Relaxed structures: CaBiS2Br

In CaBiS2Br, every S atom was replaced by O, Se or Te. Each began in the structure of CaBiS2Br, and the atoms and the lattice relaxed within its symmetry.

CaBiS2Br (C2/m), relaxed in r2SCAN (VASP):
{"group": "C2/m", "cell": {"a": 13.44, "b": 4.063, "c": 10.128, "beta": 90.42}, "sites": [["Bi", "4i", 0.2179, 0.5, 0.8142], ["Br", "4i", 0.1358, 0.5, 0.4138], ["Ca", "2a", 0, 0, 0], ["Ca", "2c", 0, 0, 0.5], ["S", "4i", 0.0931, 0, 0.754], ["S", "4i", 0.1446, 0.5, 0.0507]]}

CaBiS2Br (C2/m), relaxed in PBEsol (VASP):
{"group": "C2/m", "cell": {"a": 13.245, "b": 4.013, "c": 9.964, "beta": 90.03}, "sites": [["Bi", "4i", 0.2216, 0.5, 0.1883], ["Br", "4i", 0.1381, 0.5, 0.5881], ["Ca", "2a", 0, 0, 0], ["Ca", "2c", 0, 0, 0.5], ["S", "4i", 0.0934, 0, 0.2477], ["S", "4i", 0.1449, 0.5, 0.9473]]}

CaBiO2Br (C2/m), unstable to distortion according to a learned potential, relaxed in PBEsol (VASP):
{"group": "C2/m", "cell": {"a": 12.053, "b": 3.658, "c": 8.608, "beta": 99.09}, "sites": [["Bi", "4i", 0.2031, 0.5, 0.8138], ["Br", "4i", 0.1409, 0.5, 0.3956], ["Ca", "2a", 0, 0, 0], ["Ca", "2c", 0, 0, 0.5], ["O", "4i", 0.0937, 0, 0.7613], ["O", "4i", 0.1414, 0.5, 0.0304]]}

CaBiSe2Br (C2/m), relaxed in PBEsol (VASP):
{"group": "C2/m", "cell": {"a": 13.74, "b": 4.127, "c": 10.396, "beta": 92.66}, "sites": [["Bi", "4i", 0.2238, 0.5, 0.1867], ["Br", "4i", 0.1289, 0.5, 0.5952], ["Ca", "2a", 0, 0, 0], ["Ca", "2c", 0, 0, 0.5], ["Se", "4i", 0.096, 0, 0.2519], ["Se", "4i", 0.1426, 0.5, 0.9421]]}

CaBiTe2Br (C2/m), relaxed in PBEsol (VASP):
{"group": "C2/m", "cell": {"a": 14.756, "b": 4.32, "c": 11.059, "beta": 96.5}, "sites": [["Bi", "4i", 0.2263, 0.5, 0.1838], ["Br", "4i", 0.1112, 0.5, 0.6056], ["Ca", "2a", 0, 0, 0], ["Ca", "2c", 0, 0, 0.5], ["Te", "4i", 0.1031, 0, 0.2596], ["Te", "4i", 0.1396, 0.5, 0.9333]]}

CaBiSe2Br (C2/m), held on the lattice of CaBiS2Br, relaxed in r2SCAN (VASP):
{"group": "C2/m", "cell": {"a": 13.439, "b": 4.063, "c": 10.128, "beta": 90.42}, "sites": [["Bi", "4i", 0.2236, 0.5, 0.8052], ["Br", "4i", 0.1381, 0.5, 0.4174], ["Ca", "2a", 0, 0, 0], ["Ca", "2c", 0, 0, 0.5], ["Se", "4i", 0.0883, 0, 0.7495], ["Se", "4i", 0.1456, 0.5, 0.0552]]}

CaBiSe2Br (C2/m), held on the lattice of CaBiS2Br, relaxed in PBEsol (VASP):
{"group": "C2/m", "cell": {"a": 13.245, "b": 4.014, "c": 9.964, "beta": 90.03}, "sites": [["Bi", "4i", 0.2274, 0.5, 0.1985], ["Br", "4i", 0.1406, 0.5, 0.5833], ["Ca", "2a", 0, 0, 0], ["Ca", "2c", 0, 0, 0.5], ["Se", "4i", 0.0885, 0, 0.2519], ["Se", "4i", 0.1457, 0.5, 0.9441]]}
